Relaxed point defects in TlTm3V4O16 (P-4m2)

Each is one defect in a periodic cell, named by the atoms that it adds and removes. Nearby atoms may have rearranged, and its site needn't be the most stable one. Unless it was free, the lattice is the bulk crystal's, which may come from another functional.

Tl in place of one Tm atom (O64Tl5Tm11V16, charge -2), loosely relaxed in r2SCAN:
96
Lattice="7.019 7.019 -6.2566 7.019 -7.019 -6.2566 -7.019 7.019 -6.2566" pbc="T T T"
O 7.019 5.579 -16.614
V 7.018 6.978 -15.649
O 5.692 3.51 -15.15
O 8.345 3.505 -15.152
O 5.659 7.032 -14.595
V 7.019 3.51 -14.07
Tm 3.514 7.016 -14.087
O 3.521 2.191 -13.639
O 10.52 2.191 -13.639
O 3.515 4.827 -13.639
O 3.478 9.212 -13.619
O 7.018 2.225 -12.93
O 7.023 4.796 -12.931
V 3.57 3.509 -12.53
V 10.467 3.509 -12.53
V 3.493 10.527 -12.522
O 2.188 -0.02 -12.086
O 4.771 0.009 -12.065
O 9.267 0.012 -12.064
O 11.849 -0.024 -12.089
O 2.188 7.041 -12.086
O 4.774 7.006 -12.063
O 2.316 3.505 -11.398
O 4.873 3.512 -11.412
O 9.164 3.506 -11.411
O 2.192 10.527 -11.401
V 3.477 0.002 -10.949
V 10.561 0.002 -10.949
Tl -0.001 3.508 -10.944
Tm 7.019 3.51 -10.938
V 3.478 7.016 -10.949
Tm 0 10.528 -10.933
O -0.005 1.219 -10.54
O 0.002 5.797 -10.539
O 7.021 -1.345 -10.407
O 7.016 1.362 -10.428
O 7.022 5.658 -10.431
O -0.004 8.455 -10.364
O 3.502 -1.32 -9.863
O 10.535 -1.32 -9.862
O 3.494 1.318 -9.853
O 10.547 1.317 -9.853
O 3.49 5.701 -9.853
O 3.505 8.338 -9.863
V 7.019 0.015 -9.379
Tm 3.499 3.509 -9.395
V 7.019 7.005 -9.38
V 0 7.058 -9.395
Tm 3.508 10.528 -9.392
O 5.692 -3.507 -8.992
O 8.345 -3.511 -8.99
O 5.703 3.512 -8.89
O 8.336 3.51 -8.888
O -1.36 3.508 -8.786
O 1.361 3.508 -8.787
O 1.359 0.016 -8.34
O 5.65 0.046 -8.347
O 8.388 0.051 -8.348
O -1.36 7.003 -8.341
O 1.358 7.008 -8.34
O 5.65 6.968 -8.349
V 7.018 -3.509 -7.901
Tm 3.504 -0.002 -7.831
V 0 3.508 -7.753
V 7.019 3.511 -7.802
Tm -3.505 7.02 -7.831
Tm 3.504 7.021 -7.831
O 3.496 -2.192 -7.382
O 3.543 2.194 -7.361
O -3.541 4.824 -7.361
O 3.539 4.824 -7.361
O 7.014 -4.877 -6.889
O 7.02 -2.14 -6.888
O 7.018 2.203 -6.681
O 7.02 4.817 -6.678
O 0.001 2.215 -6.609
O 0.002 4.8 -6.609
Tl 0 0.005 -6.273
Tl 7.018 -0.013 -6.28
V 3.526 3.509 -6.264
Tl 0 7.013 -6.274
O 2.246 -0.006 -5.808
O 4.829 0.016 -5.83
O -2.214 3.508 -5.171
O 2.214 3.508 -5.17
O 4.702 -3.509 -5.142
O 4.827 3.51 -5.144
V 3.54 -0.003 -4.693
Tm 0 3.51 -4.692
O -0.001 1.346 -4.15
O 3.522 -1.318 -3.597
O 3.518 1.319 -3.606
Tm 3.521 -3.51 -3.138
Tm 3.51 3.509 -3.135
O 1.368 -0.047 -2.09
Tl 0 0.015 -0.023

Tl in place of one Tm atom (O64Tl5Tm11V16, charge -1, atomic moments summing to 0.9 μB), loosely relaxed in r2SCAN:
96
Lattice="7.019 7.019 -6.2566 7.019 -7.019 -6.2566 -7.019 7.019 -6.2566" pbc="T T T"
O 7.02 5.607 -16.62
V 7.018 6.999 -15.643
O 5.696 3.509 -15.148
O 8.342 3.506 -15.149
O 5.662 7.038 -14.59
V 7.019 3.509 -14.067
Tm 3.51 7.019 -14.092
O 3.512 2.195 -13.631
O 10.529 2.195 -13.631
O 3.508 4.823 -13.631
O 3.481 9.214 -13.621
O 7.018 2.208 -12.941
O 7.022 4.811 -12.942
V 3.542 3.509 -12.522
V 10.496 3.509 -12.523
V 3.494 10.528 -12.52
O 2.196 -0.015 -12.085
O 4.795 0.007 -12.072
O 9.242 0.009 -12.071
O 11.84 -0.018 -12.086
O 2.196 7.035 -12.085
O 4.796 7.009 -12.071
O 2.268 3.507 -11.389
O 4.853 3.511 -11.415
O 9.185 3.507 -11.415
O 2.194 10.527 -11.397
V 3.493 0.002 -10.955
V 10.544 0.001 -10.955
V 3.493 7.017 -10.955
Tl 0 3.509 -10.949
Tm 7.019 3.51 -10.936
Tm 0 10.528 -10.926
O -0.004 1.266 -10.52
O 0.002 5.75 -10.518
O 7.02 -1.348 -10.42
O 7.017 1.36 -10.438
O 7.021 5.66 -10.44
O -0.003 8.428 -10.369
O 3.505 -1.315 -9.864
O 10.532 -1.316 -9.864
O 3.499 1.316 -9.861
O 10.542 1.316 -9.861
O 3.496 5.703 -9.86
O 3.506 8.334 -9.864
V 7.019 0.012 -9.386
Tm 3.504 3.509 -9.389
V -0.001 7.038 -9.388
V 7.019 7.008 -9.386
O 5.697 -3.507 -8.975
O 8.34 -3.511 -8.975
O 5.707 3.512 -8.894
O 8.332 3.509 -8.894
O -1.355 3.509 -8.806
O 1.355 3.507 -8.807
O 5.655 0.035 -8.35
O 8.382 0.039 -8.351
O 5.655 6.981 -8.351
O 1.356 0.022 -8.335
O -1.357 6.997 -8.336
O 1.356 7.002 -8.335
V 7.018 -3.509 -7.884
Tm 3.508 0 -7.835
V 0 3.508 -7.766
V 7.019 3.511 -7.801
Tm -3.508 7.018 -7.835
Tm 3.508 7.018 -7.835
O 3.505 -2.196 -7.374
O 3.54 2.195 -7.364
O -3.538 4.823 -7.364
O 3.536 4.823 -7.363
O 7.016 -4.868 -6.85
O 7.02 -2.149 -6.849
O 7.019 2.201 -6.679
O 7.021 4.818 -6.677
O 0.001 2.203 -6.637
O 0.002 4.814 -6.638
Tl -0.001 0.004 -6.263
Tl 7.018 -0.01 -6.272
V 3.526 3.509 -6.263
Tl -0.001 7.014 -6.264
O 2.222 -0.006 -5.815
O 4.821 0.012 -5.829
O -2.21 3.508 -5.17
O 2.211 3.507 -5.17
O 4.751 -3.508 -5.133
O 4.825 3.51 -5.141
V 3.525 -0.002 -4.698
Tm 0 3.51 -4.691
O -0.001 1.348 -4.162
O 3.519 -1.317 -3.604
O 3.515 1.315 -3.608
Tm 3.515 -3.51 -3.132
Tm -3.509 3.509 -3.136
Tm 3.508 3.509 -3.136
O 1.362 -0.035 -2.093
Tl -0.001 0.012 -0.016
